Relaxed structures from a DFT study of a single Cu adatom on W(110) with Pb in a quarter of its top layer

They can include metastable forms and reference structures, such as a clean host or a free molecule. Learned potentials proposed many of the starting structures, and made any amorphous part.

A clean slab (Pb4W60), relaxed in r2SCAN+rVV10 with the first 32 atoms held:
64
Lattice="10.9521 0 0 -3.6507 10.3257 0 0 0 22.2" pbc="T T F"
W 0 0 2
W 2.738 0 2
W 5.476 0 2
W 8.214 0 2
W -0.913 2.581 2
W 1.825 2.581 2
W 4.563 2.581 2
W 7.301 2.581 2
W -1.825 5.163 2
W 0.913 5.163 2
W 3.651 5.163 2
W 6.389 5.163 2
W -2.738 7.744 2
W 0 7.744 2
W 2.738 7.744 2
W 5.476 7.744 2
W 0.913 1.291 4.236
W 3.651 1.291 4.236
W 6.389 1.291 4.236
W 9.127 1.291 4.236
W 0 3.872 4.236
W 2.738 3.872 4.236
W 5.476 3.872 4.236
W 8.214 3.872 4.236
W -0.913 6.454 4.236
W 1.825 6.454 4.236
W 4.563 6.454 4.236
W 7.301 6.454 4.236
W -1.825 9.035 4.236
W 0.913 9.035 4.236
W 3.651 9.035 4.236
W 6.389 9.035 4.236
W 2.701 0.026 6.47
W 8.177 0.026 6.47
W -0.876 2.555 6.47
W 1.832 2.59 6.48
W 4.6 2.555 6.47
W 7.308 2.59 6.48
W 0.876 5.189 6.47
W 3.644 5.154 6.48
W 6.352 5.189 6.47
W 9.12 5.154 6.48
W -2.701 7.718 6.47
W 2.775 7.718 6.47
W 0.006 7.753 6.48
W 5.482 7.753 6.48
W 1.819 10.317 6.48
W 7.295 10.317 6.48
W 3.651 1.291 8.593
W 9.127 1.291 8.593
W 0 3.872 8.593
W 2.738 3.872 8.597
W 5.476 3.872 8.593
W 8.214 3.872 8.597
W 1.825 6.454 8.593
W 7.301 6.454 8.593
W -1.825 9.035 8.593
W 0.913 9.035 8.597
W 3.651 9.035 8.593
W 6.389 9.035 8.597
Pb 0.913 1.291 9.477
Pb 6.389 1.291 9.477
Pb -0.913 6.454 9.477
Pb 4.563 6.454 9.477

A clean slab (Pb4W60), relaxed in PBEsol with the first 32 atoms held:
64
Lattice="10.9275 0 0 -3.6425 10.3025 0 0 0 22.1501" pbc="T T F"
W 0 0 1.995
W 2.732 0 1.995
W 5.464 0 1.995
W 8.196 0 1.995
W -0.911 2.576 1.995
W 1.821 2.576 1.995
W 4.553 2.576 1.995
W 7.285 2.576 1.995
W -1.821 5.151 1.995
W 0.911 5.151 1.995
W 3.642 5.151 1.995
W 6.374 5.151 1.995
W -2.732 7.727 1.995
W 0 7.727 1.995
W 2.732 7.727 1.995
W 5.464 7.727 1.995
W 0.911 1.288 4.226
W 3.643 1.288 4.226
W 6.374 1.288 4.226
W 9.106 1.288 4.226
W 0 3.863 4.226
W 2.732 3.863 4.226
W 5.464 3.863 4.226
W 8.196 3.863 4.226
W -0.911 6.439 4.226
W 1.821 6.439 4.226
W 4.553 6.439 4.226
W 7.285 6.439 4.226
W -1.821 9.015 4.226
W 0.911 9.015 4.226
W 3.643 9.015 4.226
W 6.374 9.015 4.226
W 2.697 0.025 6.45
W 8.16 0.025 6.45
W -0.876 2.551 6.45
W 1.826 2.583 6.466
W 4.588 2.551 6.45
W 7.29 2.583 6.466
W 3.637 5.144 6.466
W 9.101 5.144 6.466
W 0.875 5.176 6.45
W 6.339 5.176 6.45
W -2.697 7.702 6.45
W 0.005 7.734 6.466
W 2.767 7.702 6.45
W 5.469 7.734 6.466
W 1.816 10.295 6.466
W 7.28 10.295 6.466
W 3.643 1.288 8.566
W 9.106 1.288 8.566
W 0 3.863 8.566
W 2.732 3.863 8.575
W 5.464 3.863 8.566
W 8.196 3.863 8.575
W 1.821 6.439 8.566
W 7.285 6.439 8.566
W -1.821 9.015 8.566
W 0.911 9.015 8.575
W 3.643 9.015 8.566
W 6.374 9.015 8.575
Pb 0.911 1.288 9.464
Pb 6.374 1.288 9.464
Pb -0.911 6.439 9.464
Pb 4.553 6.439 9.464

A clean slab (Pb4W60), relaxed in RPBE with the first 32 atoms held:
64
Lattice="11.0765 0 0 -3.6922 10.443 0 0 0 22.4522" pbc="T T F"
W 0 0 2.023
W 2.769 0 2.023
W 5.538 0 2.023
W 8.307 0 2.023
W -0.923 2.611 2.023
W 1.846 2.611 2.023
W 4.615 2.611 2.023
W 7.384 2.611 2.023
W -1.846 5.222 2.023
W 0.923 5.222 2.023
W 3.692 5.222 2.023
W 6.461 5.222 2.023
W -2.769 7.832 2.023
W 0 7.832 2.023
W 2.769 7.832 2.023
W 5.538 7.832 2.023
W 0.923 1.305 4.284
W 3.692 1.305 4.284
W 6.461 1.305 4.284
W 9.23 1.305 4.284
W 0 3.916 4.284
W 2.769 3.916 4.284
W 5.538 3.916 4.284
W 8.307 3.916 4.284
W -0.923 6.527 4.284
W 1.846 6.527 4.284
W 4.615 6.527 4.284
W 7.384 6.527 4.284
W -1.846 9.138 4.284
W 0.923 9.138 4.284
W 3.692 9.138 4.284
W 6.461 9.138 4.284
W 2.731 0.027 6.542
W 8.27 0.027 6.542
W -0.885 2.584 6.542
W 4.653 2.584 6.542
W 0.885 5.248 6.542
W 6.423 5.248 6.542
W -2.731 7.806 6.542
W 2.807 7.806 6.542
W 1.852 2.62 6.556
W 7.391 2.62 6.556
W 3.686 5.213 6.556
W 9.224 5.213 6.556
W 0.006 7.841 6.556
W 5.544 7.841 6.556
W 1.84 10.434 6.556
W 7.378 10.434 6.556
W 3.692 1.305 8.678
W 9.23 1.305 8.678
W 0 3.916 8.678
W 2.769 3.916 8.687
W 5.538 3.916 8.678
W 8.307 3.916 8.687
W 1.846 6.527 8.678
W 7.384 6.527 8.678
W -1.846 9.138 8.678
W 0.923 9.138 8.687
W 3.692 9.138 8.678
W 6.461 9.138 8.687
Pb 0.923 1.305 9.667
Pb 6.461 1.305 9.667
Pb -0.923 6.527 9.667
Pb 4.615 6.527 9.667
